Crystal record: Fr3NaBrCl3 (Amm2)

This crystal was built from Fr3KBr4 (Cmmm; itself a constructed crystal) by replacing 75% of the Br by Cl in an ordered pattern, then replacing K by Na.

How was it computed?
VASP relaxed the cell in HSE06, with PBE PAW potentials (Na_pv, Cl, Br, Fr_sv), a 450 eV cutoff, Gaussian smearing of 0.02 eV, 25% exact exchange screened at 0.2 1/Å, and energies, forces and stresses corrected to twice the k-points along each axis by r2SCAN's change. A copy was also relaxed with r2SCAN (VASP).

Computing times, on virtual CPUs of a shared Intel Xeon server
Method | k-points | One run
HSE06 (VASP) | 2×2×3 | 8.2 min on 1 CPU
r2SCAN (VASP) | 3×3×5 | 4.8 min on 1 CPU
mBEEF (VASP) | 3×3×5 | 4.1 min on 1 CPU
DD-r2SCANH (VASP) | 2×2×3 | 4 min on 2 CPUs
One run is the wall time to compute the 8-atom cell from scratch, at fixed geometry with those k-points, plus any analysis of its bands, orbitals and charges, which differs between methods. One run of DD-r2SCANH (VASP) leaves out the run for its permittivity. Semilocal runs correct the energies, forces and stresses of HSE06 (VASP) for a coarse k-mesh, and a single run's time leaves them out.

The formation energy's elemental references include the Br2 molecule. Optical values are for the mean permittivity over polarisations, from direct transitions, broadened by 0.1 eV or more, and lack excitons, local fields and phonons. They have a k-mesh of their own (4×4×8), which can leave them a few per cent off. For HSE06 they come from its own bands, often on a coarser mesh. The onset of absorption is not the band gap. In tests on known crystals, it was typically 23% too low in PBEsol and 8% too low in r2SCAN, but 9% too high with the hybrid HSE06. The HSE06 k-mesh is coarse, which can put its gap about 0.05 eV off.

Where are the atoms?
data_Fr3NaBrCl3
_symmetry_space_group_name_H-M 'Amm2'
_symmetry_Int_Tables_number 38
_cell_length_a 4.938
_cell_length_b 13.941
_cell_length_c 9.721
_cell_angle_alpha 90
_cell_angle_beta 90
_cell_angle_gamma 90
loop_
_atom_site_label
_atom_site_fract_x
_atom_site_fract_y
_atom_site_fract_z
Na1 0 0 0.4968
Br1 0.5 0 0.2791
Cl1 0.5 0 0.7341
Cl2 0 0.2142 0.4991
Fr1 0 0 0.9938
Fr2 0.5 0.255 0.2489

What does the calculation predict?
Band gap (eV): HSE06 gives 4.93, r2SCAN gives 4.28
Formation energy (eV/atom): HSE06 gives −1.868, r2SCAN gives −2.029
Volume per atom (Å³): HSE06 gives 41.82, r2SCAN gives 41.00
Onset of strong absorption (10 per μm), in eV: HSE06 gives 6.31, r2SCAN gives 5.76

In HSE06 the gap is nearly direct; the conduction edge is mainly Fr s and Cl s. The hybrid DD-r2SCANH in the program VASP disagrees on the band gap, giving 6.76 eV.

What is known of its stability?
At 0 K, PBEsol in the program VASP finds it unstable, with imaginary vibration at the zone centre (down to 42i cm⁻¹).